Relaxed structures from a DFT study of a recoiling Al atom in Al2O3; corundum structure, bonded to 6 O, 190-atom cell at 0 K, 46° from pointing at a bonded neighbour, on a line that passes 0.1 Å from the Al atom 2.6 Å ahead

They can include metastable forms, forms that only their symmetry keeps from distorting, and reference structures, such as a clean host or a free molecule. Many lattices were held, and may come from another functional. Learned potentials proposed many of the starting structures, and made any amorphous part.

The perfect crystal (Al2O3), relaxed in r2SCAN with the lattice free:
{"group": "R-3c", "cell": {"a": 4.753, "c": 12.973}, "sites": [["Al", "12c", 0, 0, 0.1481], ["O", "18e", 0, 0.3063, 0.75]]}

A supercell (76 Al and 114 O atoms), relaxed in r2SCAN:
190
Lattice="0 10.9755 -4.3244 -11.8813 -4.1158 0 -7.1288 6.8597 8.6487" pbc="T T T"
Al -2.376 9.604 -4.084
O -10.234 6.969 -3.244
O -5.481 6.969 -3.243
O -8.047 8.231 -3.243
O -3.295 8.231 -3.243
O -5.481 9.494 -3.243
O -0.729 9.494 -3.243
Al -11.881 6.86 -2.403
Al -7.129 6.86 -2.403
Al -2.376 6.86 -2.403
Al -4.753 10.976 -2.403
Al -11.881 4.116 -1.922
Al -7.129 4.116 -1.922
Al -2.376 4.116 -1.922
Al -9.505 8.232 -1.922
Al -4.753 8.232 -1.922
Al -2.376 12.347 -1.922
O -11.153 -0.11 -1.081
O -8.776 1.481 -1.081
O -4.024 1.481 -1.081
O -10.963 2.744 -1.081
O -6.21 2.744 -1.081
O -1.458 2.744 -1.081
O -8.776 4.006 -1.081
O -4.024 4.006 -1.081
O -11.153 5.597 -1.081
O -6.4 5.597 -1.081
O -1.648 5.597 -1.081
O -13.339 6.86 -1.081
O -8.586 6.86 -1.081
O -3.834 6.86 -1.081
O -11.153 8.122 -1.081
O -6.4 8.122 -1.081
O -1.648 8.122 -1.081
O -13.529 9.713 -1.081
O -8.776 9.713 -1.081
O -4.024 9.713 -1.081
O -6.21 10.976 -1.081
O -4.024 12.238 -1.081
Al -11.881 1.372 -0.241
Al -7.129 1.372 -0.241
Al -2.376 1.372 -0.241
Al -9.505 5.488 -0.24
Al -4.753 5.488 -0.24
Al -11.881 9.604 -0.24
Al -7.129 9.604 -0.24
Al -2.376 9.604 -0.241
Al -4.753 13.719 -0.241
Al -11.881 -1.372 0.241
Al -7.129 -1.372 0.24
Al -9.505 2.744 0.24
Al -4.753 2.744 0.24
Al -11.881 6.86 0.24
Al -7.129 6.86 0.241
Al -2.376 6.86 0.241
Al -9.505 10.976 0.24
Al -4.752 10.976 0.24
O -12.8 -2.744 1.081
O -10.234 -1.481 1.081
O -12.61 0.11 1.081
O -7.857 0.11 1.081
O -3.105 0.11 1.081
O -10.424 1.372 1.081
O -5.671 1.372 1.081
O -12.61 2.634 1.081
O -7.858 2.634 1.081
O -3.105 2.634 1.081
O -10.234 4.225 1.081
O -5.481 4.225 1.081
O -12.8 5.488 1.081
O -8.048 5.488 1.081
O -3.295 5.488 1.081
O -14.986 6.75 1.081
O -10.234 6.75 1.081
O -5.481 6.75 1.081
O -12.61 8.341 1.081
O -7.857 8.341 1.081
O -3.105 8.341 1.081
O -15.176 9.604 1.081
O -10.424 9.603 1.081
O -5.671 9.603 1.081
O -12.61 10.866 1.081
O -7.857 10.866 1.081
O -10.234 12.457 1.081
O -5.481 12.457 1.081
O -8.047 13.719 1.081
Al -9.505 0 1.922
Al -11.881 4.116 1.922
Al -7.129 4.116 1.922
Al -2.376 4.116 1.921
Al -14.258 8.232 1.921
Al -9.505 8.231 1.922
Al -4.753 8.232 1.922
Al -11.881 12.348 1.922
Al -7.129 12.348 1.922
Al -11.881 1.372 2.403
Al -7.129 1.372 2.403
Al -14.258 5.488 2.403
Al -9.505 5.488 2.403
Al -4.752 5.488 2.403
Al -16.634 9.604 2.403
Al -11.881 9.604 2.403
Al -7.129 9.603 2.403
Al -9.505 13.719 2.403
O -10.963 0 3.243
O -13.529 1.262 3.244
O -8.776 1.262 3.243
O -11.153 2.853 3.243
O -6.4 2.853 3.243
O -13.339 4.116 3.243
O -8.586 4.116 3.243
O -3.834 4.116 3.243
O -15.905 5.378 3.244
O -11.153 5.378 3.243
O -6.4 5.378 3.244
O -13.529 6.969 3.243
O -8.776 6.969 3.243
O -4.024 6.969 3.243
O -15.715 8.232 3.243
O -10.963 8.232 3.243
O -6.21 8.232 3.243
O -13.529 9.494 3.243
O -8.777 9.494 3.243
O -15.905 11.085 3.243
O -11.153 11.085 3.243
O -6.4 11.085 3.243
O -13.339 12.348 3.243
O -8.586 12.348 3.244
O -15.905 13.61 3.243
O -11.153 13.61 3.243
O -6.4 13.61 3.244
O -8.776 15.201 3.243
O -6.21 16.463 3.243
Al -14.258 2.744 4.084
Al -9.505 2.744 4.084
Al -16.634 6.86 4.084
Al -11.881 6.86 4.084
Al -7.129 6.86 4.084
Al -14.258 10.975 4.084
Al -9.505 10.976 4.084
Al -11.881 15.091 4.084
Al -7.129 15.091 4.084
Al -14.258 0 4.565
Al -16.634 4.116 4.565
Al -11.881 4.116 4.565
Al -7.129 4.116 4.565
Al -14.258 8.232 4.565
Al -9.505 8.232 4.565
Al -16.634 12.347 4.565
Al -11.881 12.347 4.565
Al -7.129 12.347 4.565
O -14.986 1.481 5.405
O -12.8 2.744 5.405
O -14.986 4.006 5.406
O -10.234 4.006 5.405
O -5.481 4.006 5.406
O -17.362 5.597 5.405
O -12.61 5.597 5.405
O -7.858 5.597 5.405
O -15.176 6.86 5.405
O -10.424 6.86 5.405
O -5.671 6.86 5.405
O -17.363 8.122 5.406
O -12.61 8.122 5.406
O -7.857 8.122 5.406
O -14.986 9.713 5.405
O -10.234 9.713 5.405
O -17.553 10.975 5.405
O -12.8 10.975 5.405
O -8.048 10.975 5.405
O -14.986 12.238 5.405
O -10.234 12.238 5.405
O -7.857 13.829 5.405
Al -16.634 1.372 6.246
Al -14.258 5.488 6.246
Al -9.505 5.488 6.246
Al -16.634 9.604 6.246
Al -11.881 9.604 6.246
Al -7.129 9.604 6.246
Al -14.258 2.744 6.727
Al -16.634 6.86 6.727
Al -11.881 6.86 6.727
Al -7.129 6.859 6.727
O -18.282 4.225 7.567
O -13.529 4.225 7.568
O -15.715 5.488 7.568
O -10.963 5.488 7.568
O -13.529 6.75 7.568
O -8.776 6.75 7.568
Al -16.634 4.116 8.408

A supercell after a recoil (76 Al and 114 O atoms), relaxed in r2SCAN:
190
Lattice="0 10.9755 -4.3244 -11.8813 -4.1158 0 -7.1288 6.8597 8.6487" pbc="T T T"
Al -2.37 9.607 -3.973
O -5.492 6.95 -3.162
O -7.867 5.384 -3.121
O -10.239 6.989 -3.118
O -8.047 8.238 -3.128
O -3.293 8.226 -3.14
O -5.477 9.492 -3.13
O -0.712 9.493 -3.137
O -3.105 11.074 -3.136
Al -9.506 2.747 -2.279
Al -11.889 6.873 -2.283
Al -7.127 6.878 -2.28
Al -2.362 6.87 -2.276
Al -4.744 10.982 -2.288
Al -11.878 4.124 -1.803
Al -2.365 4.121 -1.795
Al -9.516 8.246 -1.794
Al -4.742 8.238 -1.807
Al -2.371 12.356 -1.826
Al -7.117 4.123 -1.724
O -13.491 9.645 -1.061
O -11.145 -0.102 -0.973
O -8.764 1.49 -0.971
O -4.024 1.48 -0.98
O -6.203 2.74 -0.968
O -1.452 2.747 -0.978
O -10.947 2.753 -0.982
O -8.771 4.016 -0.96
O -4.021 4.011 -0.98
O -11.142 5.6 -0.973
O -6.392 5.616 -0.971
O -1.637 5.607 -0.977
O -13.336 6.85 -0.974
O -8.584 6.867 -0.969
O -3.833 6.866 -0.979
O -11.156 8.133 -0.958
O -6.394 8.128 -0.978
O -1.645 8.13 -0.978
O -8.769 9.718 -0.968
O -4.02 9.713 -0.971
O -6.207 10.978 -0.97
O -4.018 12.236 -0.961
Al -11.975 9.649 -0.168
Al -4.668 13.789 -0.171
Al -9.517 -2.714 -0.115
Al -11.88 1.375 -0.121
Al -7.121 1.375 -0.115
Al -2.376 1.385 -0.121
Al -9.506 5.502 -0.118
Al -4.729 5.492 -0.116
Al -7.122 9.609 -0.13
Al -2.372 9.601 -0.131
Al -11.878 6.884 0.346
Al -9.508 10.968 0.341
Al -4.756 10.99 0.342
Al -11.902 -1.352 0.373
Al -7.128 -1.364 0.362
Al -9.5 2.751 0.361
Al -4.73 2.759 0.379
Al -2.366 6.844 0.372
Al -7.12 6.865 0.357
O -12.788 -2.774 1.15
O -12.575 2.673 1.149
O -5.513 4.24 1.148
O -10.235 -1.47 1.198
O -12.599 0.128 1.184
O -7.851 0.116 1.196
O -10.406 1.383 1.19
O -5.665 1.375 1.196
O -7.852 2.643 1.195
O -3.098 2.627 1.182
O -10.225 4.239 1.194
O -12.795 5.505 1.199
O -8.046 5.498 1.192
O -3.299 5.495 1.182
O -14.992 6.732 1.192
O -10.232 6.761 1.195
O -5.482 6.766 1.192
O -7.849 8.346 1.189
O -3.096 8.339 1.195
O -12.611 8.355 1.206
O -15.177 9.557 1.233
O -10.411 9.609 1.204
O -5.666 9.609 1.19
O -12.564 10.892 1.238
O -7.857 10.867 1.192
O -10.206 12.467 1.192
O -5.484 12.455 1.202
O -8.037 13.729 1.195
O -5.468 14.988 1.204
Al -14.258 10.98 1.777
Al -9.503 0.012 2.038
Al -11.874 4.124 2.031
Al -7.12 4.125 2.035
Al -14.251 8.162 2.02
Al -9.488 8.233 2.028
Al -4.746 8.233 2.033
Al -7.135 12.343 2.024
Al -11.818 12.392 2.023
Al -14.251 0.007 2.234
Al -11.88 1.384 2.498
Al -7.116 1.386 2.525
Al -14.251 5.464 2.518
Al -9.501 5.493 2.516
Al -4.746 5.491 2.5
Al -16.667 9.547 2.494
Al -11.807 9.608 2.498
Al -7.12 9.607 2.51
Al -9.484 13.733 2.51
O -15.778 11.051 3.249
O -13.476 1.337 3.265
O -3.91 4.13 3.264
O -13.55 9.62 3.261
O -13.427 12.273 3.258
O -10.955 0.014 3.366
O -8.766 1.269 3.357
O -11.135 2.871 3.35
O -6.389 2.862 3.361
O -13.334 4.12 3.366
O -8.582 4.125 3.356
O -15.897 5.385 3.357
O -11.15 5.393 3.357
O -6.407 5.393 3.35
O -13.528 6.995 3.357
O -8.776 6.977 3.356
O -4.023 6.976 3.366
O -15.705 8.223 3.376
O -10.958 8.24 3.363
O -6.206 8.241 3.354
O -8.767 9.498 3.356
O -11.138 11.105 3.377
O -6.398 11.09 3.356
O -8.579 12.356 3.356
O -15.919 13.619 3.38
O -11.164 13.604 3.356
O -6.394 13.615 3.361
O -8.768 15.203 3.358
O -6.187 16.461 3.357
Al -14.236 2.647 4.159
Al -9.496 2.753 4.187
Al -16.642 6.849 4.204
Al -11.873 6.866 4.2
Al -7.126 6.868 4.19
Al -9.479 10.977 4.207
Al -11.879 15.1 4.201
Al -7.123 15.093 4.204
Al -14.252 10.984 4.367
Al -16.614 4.119 4.668
Al -11.89 4.117 4.666
Al -7.109 4.115 4.665
Al -14.281 8.208 4.69
Al -9.499 8.239 4.678
Al -11.827 12.344 4.697
Al -16.646 12.404 4.697
Al -7.12 12.352 4.679
O -12.799 2.747 5.529
O -14.986 4.021 5.533
O -10.235 4.01 5.522
O -17.356 5.6 5.516
O -12.61 5.612 5.517
O -7.848 5.599 5.521
O -15.177 6.857 5.527
O -10.426 6.868 5.517
O -5.68 6.881 5.515
O -17.353 8.129 5.517
O -7.857 8.129 5.518
O -12.62 8.153 5.49
O -14.973 9.711 5.528
O -10.228 9.72 5.516
O -17.512 10.983 5.489
O -12.79 10.995 5.528
O -8.036 10.98 5.515
O -10.209 12.247 5.524
O -7.84 13.838 5.518
O -15.021 1.517 5.56
Al -16.693 1.41 6.347
Al -14.254 5.501 6.364
Al -9.502 5.493 6.355
Al -11.866 9.603 6.377
Al -7.121 9.608 6.367
Al -14.289 2.812 6.824
Al -16.633 6.866 6.848
Al -11.875 6.86 6.842
Al -7.143 6.878 6.839
O -18.276 4.231 7.675
O -13.526 4.233 7.687
O -15.711 5.499 7.689
O -10.962 5.484 7.676
O -8.781 6.748 7.672
O -13.522 6.757 7.679

A supercell after a recoil (76 Al and 114 O atoms), relaxed in r2SCAN:
190
Lattice="0 10.9755 -4.3244 -11.8813 -4.1158 0 -7.1288 6.8597 8.6487" pbc="T T T"
Al -2.374 9.58 -3.953
O -5.505 6.961 -3.158
O -7.868 5.385 -3.108
O -10.232 6.986 -3.106
O -8.049 8.243 -3.117
O -3.294 8.226 -3.114
O -5.477 9.502 -3.119
O -0.716 9.492 -3.121
O -3.103 11.102 -3.124
Al -9.503 2.748 -2.277
Al -2.375 6.755 -2.287
Al -11.871 6.854 -2.263
Al -7.126 6.881 -2.276
Al -4.75 10.983 -2.272
Al -11.895 4.119 -1.802
Al -9.514 8.243 -1.78
Al -4.727 8.235 -1.807
Al -2.337 12.319 -1.802
Al -7.109 4.109 -1.721
O -8.779 1.485 -0.955
O -4.02 1.488 -0.955
O -10.938 2.769 -0.969
O -11.143 5.594 -0.962
O -6.412 5.62 -0.959
O -13.327 6.839 -0.953
O -8.584 6.87 -0.958
O -3.832 6.865 -0.954
O -6.387 8.127 -0.965
O -1.645 8.13 -0.951
O -13.488 9.622 -1.027
O -8.773 9.722 -0.958
O -4.014 9.725 -0.963
O -6.201 10.984 -0.959
O -4.001 12.261 -0.976
O -11.153 -0.101 -0.949
O -6.211 2.74 -0.937
O -1.455 2.718 -0.903
O -8.766 4.015 -0.948
O -4.048 4.027 -0.901
O -1.616 5.62 -0.899
O -11.154 8.128 -0.946
Al -2.371 4.12 -0.215
Al -9.504 -2.723 -0.109
Al -2.376 1.313 -0.132
Al -11.824 1.408 -0.131
Al -7.138 1.366 -0.111
Al -9.505 5.501 -0.109
Al -4.79 5.53 -0.122
Al -11.954 9.639 -0.125
Al -7.118 9.609 -0.112
Al -2.371 9.608 -0.115
Al -4.691 13.775 -0.132
Al -11.859 -1.422 0.362
Al -7.126 -1.362 0.371
Al -9.492 2.761 0.369
Al -4.812 2.757 0.37
Al -11.871 6.882 0.37
Al -7.135 6.873 0.366
Al -2.331 6.913 0.364
Al -9.502 10.973 0.36
Al -4.756 10.987 0.358
O -12.722 0.084 1.106
O -3.076 2.752 1.106
O -3.208 5.414 1.106
O -12.795 -2.791 1.188
O -10.235 -1.472 1.215
O -7.857 0.117 1.208
O -10.432 1.372 1.2
O -5.67 1.378 1.215
O -7.86 2.639 1.212
O -12.559 2.674 1.188
O -10.222 4.238 1.207
O -5.526 4.257 1.189
O -12.795 5.506 1.217
O -8.045 5.5 1.204
O -14.991 6.739 1.202
O -10.222 6.759 1.199
O -5.462 6.752 1.203
O -7.846 8.345 1.196
O -3.096 8.343 1.214
O -12.614 8.354 1.213
O -15.173 9.569 1.249
O -10.42 9.613 1.194
O -5.659 9.602 1.193
O -12.571 10.893 1.24
O -7.849 10.867 1.187
O -10.207 12.467 1.189
O -5.474 12.468 1.194
O -8.036 13.732 1.202
O -5.471 14.991 1.217
Al -14.251 10.987 1.816
Al -14.246 8.17 2.039
Al -9.487 8.247 2.047
Al -7.141 12.342 2.04
Al -11.809 12.385 2.038
Al -9.504 0.007 2.055
Al -11.866 4.143 2.057
Al -7.144 4.124 2.061
Al -4.749 8.241 2.053
Al -14.253 0.008 2.442
Al -11.862 1.432 2.527
Al -7.123 1.387 2.541
Al -14.248 5.473 2.54
Al -9.502 5.502 2.529
Al -4.801 5.485 2.53
Al -16.661 9.548 2.517
Al -11.79 9.623 2.535
Al -7.136 9.622 2.54
Al -9.485 13.713 2.545
O -10.983 0.015 3.347
O -13.46 1.355 3.297
O -3.935 4.139 3.299
O -10.967 8.206 3.327
O -13.546 9.623 3.277
O -15.78 11.054 3.272
O -6.353 11.102 3.316
O -13.442 12.27 3.265
O -11.19 13.632 3.327
O -8.777 1.27 3.362
O -11.126 2.883 3.372
O -6.395 2.866 3.374
O -13.333 4.123 3.381
O -8.586 4.127 3.368
O -15.894 5.378 3.372
O -11.151 5.393 3.368
O -6.424 5.399 3.375
O -13.527 6.995 3.372
O -8.773 6.971 3.368
O -4.015 6.954 3.351
O -15.694 8.226 3.387
O -6.203 8.239 3.365
O -8.772 9.492 3.352
O -11.149 11.119 3.374
O -18.068 12.349 3.369
O -8.565 12.358 3.354
O -15.916 13.618 3.388
O -6.384 13.625 3.37
O -8.772 15.198 3.376
Al -14.241 2.675 4.193
Al -9.491 2.759 4.218
Al -16.641 6.854 4.215
Al -11.868 6.874 4.213
Al -7.139 6.88 4.214
Al -11.879 15.101 4.208
Al -7.123 15.09 4.215
Al -14.242 10.985 4.389
Al -9.479 10.981 4.418
Al -16.631 4.133 4.69
Al -11.885 4.123 4.692
Al -7.117 4.121 4.69
Al -14.268 8.209 4.713
Al -9.504 8.243 4.673
Al -16.641 12.395 4.703
Al -11.824 12.351 4.689
Al -7.118 12.35 4.67
O -10.263 9.649 5.429
O -7.947 10.989 5.431
O -10.248 12.316 5.443
O -12.805 2.746 5.538
O -14.99 4.017 5.536
O -10.231 4.011 5.534
O -17.364 5.605 5.534
O -12.614 5.612 5.531
O -7.848 5.601 5.538
O -15.174 6.856 5.538
O -10.425 6.856 5.525
O -5.678 6.883 5.525
O -17.34 8.137 5.522
O -7.863 8.13 5.543
O -12.612 8.158 5.513
O -14.968 9.712 5.546
O -17.513 10.986 5.501
O -7.835 13.835 5.544
O -15.024 1.514 5.568
O -12.787 11.003 5.558
Al -16.694 1.41 6.36
Al -14.256 5.503 6.375
Al -9.504 5.487 6.367
Al -11.753 9.649 6.36
Al -7.216 9.684 6.351
Al -14.286 2.81 6.839
Al -16.65 6.854 6.844
Al -11.879 6.88 6.842
Al -7.136 6.892 6.846
O -18.274 4.229 7.702
O -13.533 4.239 7.696
O -15.713 5.498 7.699
O -10.962 5.498 7.695
O -8.771 6.729 7.686
O -13.525 6.76 7.693

A supercell after a recoil (76 Al and 114 O atoms), relaxed in r2SCAN:
190
Lattice="0 10.9755 -4.3244 -11.8813 -4.1158 0 -7.1288 6.8597 8.6487" pbc="T T T"
Al -2.365 9.606 -3.979
O -7.943 5.487 -3.152
O -5.459 6.951 -3.154
O -10.249 7 -3.132
O -8.038 8.237 -3.122
O -3.292 8.273 -3.128
O -5.48 9.507 -3.119
O -0.718 9.499 -3.13
O -3.095 11.093 -3.125
Al -9.44 2.757 -2.315
Al -7.105 6.811 -2.311
Al -11.888 6.87 -2.282
Al -2.377 6.929 -2.281
Al -4.723 10.969 -2.266
Al -11.858 4.112 -1.825
Al -9.477 8.234 -1.799
Al -4.758 8.252 -1.831
Al -2.355 12.413 -1.827
O -8.765 1.489 -0.953
O -10.948 2.749 -0.967
O -11.16 5.597 -0.97
O -13.328 6.873 -0.971
O -8.568 6.865 -0.955
O -11.119 8.104 -0.953
O -6.384 8.134 -0.974
O -1.625 8.127 -0.957
O -13.429 9.612 -0.958
O -8.768 9.731 -0.96
O -4.01 9.73 -0.967
O -4.009 12.267 -0.957
O -11.092 -0.131 -0.935
O -4.066 1.453 -0.929
O -6.19 2.718 -0.911
O -1.537 2.836 -0.855
O -8.803 4.024 -0.922
O -6.347 5.633 -0.938
O -3.807 6.949 -0.947
O -6.191 10.973 -0.948
O -3.903 4.047 -0.84
O -1.667 5.5 -0.846
Al -7.119 4.137 -0.328
Al -4.699 5.595 -0.158
Al -9.496 -2.726 -0.116
Al -7.138 1.304 -0.131
Al -2.396 1.33 -0.137
Al -11.819 1.364 -0.142
Al -9.547 5.533 -0.14
Al -11.857 9.574 -0.112
Al -7.119 9.614 -0.099
Al -2.363 9.634 -0.135
Al -4.785 13.729 -0.116
Al -7.087 6.927 0.336
Al -11.826 -1.393 0.375
Al -7.122 -1.381 0.372
Al -4.762 2.658 0.376
Al -9.557 2.756 0.35
Al -2.366 4.121 0.418
Al -11.873 6.872 0.361
Al -2.348 6.94 0.378
Al -9.495 10.977 0.387
Al -4.748 10.981 0.364
O -12.581 0.111 1.143
O -7.822 2.756 1.099
O -5.606 4.19 1.09
O -7.928 5.391 1.065
O -3.307 5.518 1.14
O -12.772 10.946 1.14
O -12.791 -2.748 1.175
O -10.209 -1.474 1.217
O -7.857 0.135 1.204
O -5.689 1.349 1.236
O -10.416 1.385 1.204
O -3.117 2.628 1.151
O -12.589 2.662 1.181
O -10.233 4.246 1.216
O -12.791 5.503 1.201
O -10.198 6.739 1.195
O -14.972 6.762 1.183
O -5.455 6.757 1.214
O -12.571 8.345 1.235
O -7.832 8.338 1.159
O -3.094 8.373 1.215
O -10.439 9.611 1.192
O -5.656 9.614 1.197
O -15.096 9.668 1.216
O -7.845 10.875 1.185
O -10.22 12.477 1.157
O -5.464 12.478 1.197
O -8.041 13.74 1.164
O -5.493 14.977 1.222
Al -14.221 8.192 2.022
Al -11.83 12.375 2.009
Al -9.513 0.016 2.067
Al -11.887 4.12 2.058
Al -9.441 8.224 2.067
Al -4.755 8.262 2.051
Al -7.163 12.365 2.068
Al -7.12 4.128 2.221
Al -14.261 10.99 2.251
Al -7.106 1.335 2.545
Al -11.938 1.366 2.502
Al -14.251 5.504 2.525
Al -9.556 5.473 2.54
Al -4.683 5.5 2.518
Al -16.673 9.562 2.543
Al -11.758 9.607 2.585
Al -7.167 9.63 2.569
Al -9.473 13.695 2.562
O -11.286 11.156 3.236
O -8.764 1.288 3.328
O -13.501 1.421 3.349
O -3.971 4.094 3.349
O -8.737 6.874 3.303
O -15.693 8.21 3.318
O -8.729 9.342 3.318
O -13.539 9.61 3.299
O -15.822 11.054 3.294
O -6.378 11.089 3.348
O -13.517 12.29 3.316
O -8.489 12.46 3.321
O -15.945 13.636 3.32
O -11.162 13.62 3.343
O -10.978 0.01 3.366
O -6.423 2.839 3.366
O -11.155 2.867 3.356
O -8.592 4.127 3.356
O -13.331 4.159 3.374
O -15.891 5.39 3.364
O -11.168 5.388 3.37
O -6.375 5.381 3.369
O -13.514 7.001 3.359
O -3.995 6.974 3.375
O -10.947 8.21 3.371
O -6.186 8.233 3.358
O -6.355 13.642 3.378
O -8.769 15.227 3.36
O -6.201 16.467 3.359
Al -14.238 0.013 4.062
Al -9.51 2.746 4.212
Al -14.224 2.793 4.211
Al -16.654 6.875 4.205
Al -11.855 6.877 4.226
Al -7.149 6.885 4.186
Al -11.875 15.07 4.207
Al -7.126 15.07 4.206
Al -11.646 12.255 4.639
Al -16.629 4.119 4.667
Al -11.87 4.127 4.692
Al -14.283 8.206 4.673
Al -9.497 8.396 4.668
Al -7.248 12.287 4.652
Al -16.654 12.395 4.683
Al -7.136 4.135 4.753
Al -14.193 11.026 4.766
O -15.004 1.391 5.528
O -14.983 3.992 5.53
O -10.229 4.016 5.519
O -17.321 5.583 5.524
O -12.611 5.603 5.529
O -7.855 5.613 5.533
O -15.169 6.844 5.52
O -10.416 6.876 5.516
O -5.683 6.872 5.507
O -17.353 8.123 5.516
O -12.642 8.128 5.515
O -7.856 8.138 5.55
O -15.002 9.626 5.476
O -17.521 10.992 5.517
O -12.623 11.019 5.532
O -12.81 2.772 5.561
O -10.31 9.63 5.63
O -7.91 10.951 5.613
O -10.198 12.367 5.611
O -7.845 13.837 5.561
Al -16.698 1.399 6.348
Al -14.254 5.498 6.369
Al -9.518 5.497 6.352
Al -11.929 9.603 6.367
Al -7.058 9.61 6.36
Al -9.479 10.973 6.41
Al -16.62 6.88 6.825
Al -11.87 6.852 6.833
Al -7.147 6.875 6.835
Al -14.278 2.808 6.872
O -18.293 4.239 7.689
O -13.53 4.238 7.701
O -15.703 5.498 7.69
O -10.965 5.487 7.684
O -13.522 6.739 7.685
O -8.779 6.758 7.678

A supercell after a recoil (76 Al and 114 O atoms), relaxed in r2SCAN:
190
Lattice="0 10.9755 -4.3244 -11.8813 -4.1158 0 -7.1288 6.8597 8.6487" pbc="T T T"
Al -2.367 9.601 -3.982
O -5.474 6.944 -3.166
O -7.867 5.387 -3.112
O -10.236 6.989 -3.12
O -8.043 8.239 -3.125
O -3.295 8.27 -3.113
O -5.48 9.501 -3.121
O -0.718 9.501 -3.126
O -3.104 11.116 -3.128
Al -9.511 2.738 -2.3
Al -11.871 6.862 -2.273
Al -7.106 6.879 -2.3
Al -2.369 6.923 -2.275
Al -4.753 10.98 -2.268
Al -11.863 4.129 -1.82
Al -9.503 8.238 -1.776
Al -4.744 8.248 -1.81
Al -2.346 12.308 -1.797
Al -7.13 4.129 -1.737
O -8.771 1.49 -0.958
O -10.939 2.76 -0.977
O -8.771 4.012 -0.955
O -11.139 5.596 -0.968
O -6.396 5.617 -0.97
O -13.325 6.833 -0.97
O -8.577 6.858 -0.977
O -11.153 8.124 -0.958
O -6.382 8.122 -0.981
O -1.633 8.116 -0.953
O -13.479 9.588 -1
O -8.768 9.719 -0.961
O -4.008 9.729 -0.967
O -6.198 10.981 -0.962
O -4.004 12.265 -0.974
O -11.123 -0.126 -0.913
O -4.059 1.483 -0.92
O -6.198 2.758 -0.945
O -1.548 2.811 -0.933
O -3.939 4.063 -0.919
O -1.635 5.509 -0.917
O -3.816 6.902 -0.919
Al -9.495 -2.725 -0.105
Al -2.393 1.32 -0.144
Al -11.808 1.401 -0.14
Al -7.141 1.36 -0.105
Al -9.501 5.503 -0.114
Al -4.786 5.547 -0.132
Al -11.935 9.63 -0.094
Al -7.119 9.605 -0.103
Al -2.37 9.622 -0.109
Al -4.709 13.77 -0.112
Al -2.373 4.128 0.085
Al -7.133 6.868 0.35
Al -11.831 -1.408 0.381
Al -7.125 -1.363 0.366
Al -4.814 2.736 0.388
Al -9.488 2.763 0.361
Al -11.862 6.882 0.368
Al -2.347 6.931 0.384
Al -9.495 10.974 0.389
Al -4.76 10.991 0.364
O -12.806 -2.765 1.159
O -10.223 -1.479 1.219
O -12.712 0.065 1.157
O -7.857 0.115 1.205
O -10.43 1.369 1.198
O -5.677 1.373 1.218
O -7.85 2.638 1.195
O -12.568 2.653 1.164
O -3.093 2.757 1.154
O -10.227 4.232 1.195
O -5.499 4.257 1.163
O -3.193 5.433 1.154
O -12.795 5.498 1.202
O -8.036 5.486 1.18
O -14.985 6.748 1.195
O -5.453 6.749 1.197
O -10.216 6.755 1.192
O -12.603 8.34 1.213
O -7.831 8.328 1.152
O -3.095 8.357 1.217
O -10.422 9.607 1.189
O -5.655 9.607 1.187
O -12.595 10.889 1.198
O -7.84 10.868 1.183
O -10.208 12.477 1.178
O -5.476 12.472 1.194
O -8.028 13.753 1.157
O -5.479 14.997 1.206
O -15.174 9.581 1.253
Al -14.249 11.008 1.83
Al -7.14 4.124 2.048
Al -14.231 8.182 2.032
Al -9.456 8.241 2.045
Al -4.761 8.257 2.047
Al -11.81 12.363 2.04
Al -7.158 12.37 2.04
Al -9.495 0.004 2.072
Al -11.867 4.139 2.051
Al -11.84 1.429 2.538
Al -7.124 1.384 2.547
Al -14.247 5.481 2.543
Al -9.505 5.489 2.524
Al -4.803 5.499 2.536
Al -16.652 9.554 2.521
Al -14.245 0.005 2.609
Al -7.169 9.632 2.562
Al -11.763 9.652 2.563
Al -9.471 13.7 2.558
O -13.513 12.273 3.23
O -10.978 0.008 3.345
O -13.436 1.375 3.322
O -8.583 4.118 3.344
O -3.955 4.148 3.326
O -4.003 6.958 3.347
O -8.732 9.354 3.31
O -13.56 9.61 3.277
O -15.795 11.063 3.276
O -6.363 11.091 3.338
O -11.287 11.16 3.335
O -8.474 12.469 3.313
O -11.17 13.635 3.346
O -8.775 1.268 3.355
O -11.123 2.886 3.359
O -6.385 2.869 3.351
O -13.331 4.121 3.371
O -15.891 5.384 3.368
O -11.156 5.388 3.357
O -6.424 5.401 3.36
O -8.78 6.914 3.363
O -13.522 6.991 3.367
O -15.695 8.22 3.382
O -10.976 8.221 3.351
O -6.187 8.234 3.357
O -15.931 13.629 3.377
O -6.336 13.649 3.378
O -8.772 15.229 3.366
O -6.195 16.472 3.364
Al -14.234 2.693 4.21
Al -9.483 2.759 4.221
Al -16.65 6.863 4.21
Al -11.855 6.872 4.207
Al -7.159 6.89 4.193
Al -11.883 15.087 4.203
Al -7.123 15.074 4.195
Al -14.228 10.996 4.378
Al -9.498 8.341 4.617
Al -7.208 12.312 4.614
Al -16.617 4.116 4.664
Al -11.879 4.119 4.69
Al -7.119 4.131 4.673
Al -14.284 8.209 4.685
Al -11.718 12.298 4.654
Al -16.642 12.391 4.688
O -15.041 1.52 5.547
O -12.8 2.751 5.543
O -14.984 4.018 5.527
O -10.232 4.018 5.524
O -17.317 5.586 5.533
O -12.612 5.605 5.528
O -7.849 5.608 5.531
O -15.171 6.86 5.538
O -10.431 6.878 5.524
O -5.684 6.888 5.519
O -17.356 8.122 5.523
O -12.649 8.132 5.515
O -14.967 9.716 5.54
O -17.515 10.994 5.507
O -7.863 8.14 5.551
O -10.338 9.609 5.554
O -7.867 10.948 5.555
O -12.781 11.001 5.568
O -10.234 12.393 5.579
O -7.84 13.84 5.554
Al -9.47 10.965 6.166
Al -16.701 1.41 6.349
Al -9.512 5.494 6.339
Al -14.254 5.502 6.368
Al -11.902 9.566 6.372
Al -7.059 9.599 6.354
Al -14.295 2.81 6.837
Al -16.623 6.87 6.841
Al -11.877 6.852 6.839
Al -7.148 6.868 6.828
O -18.297 4.239 7.694
O -13.536 4.239 7.694
O -15.712 5.498 7.697
O -10.965 5.497 7.695
O -13.527 6.761 7.692
O -8.781 6.753 7.676
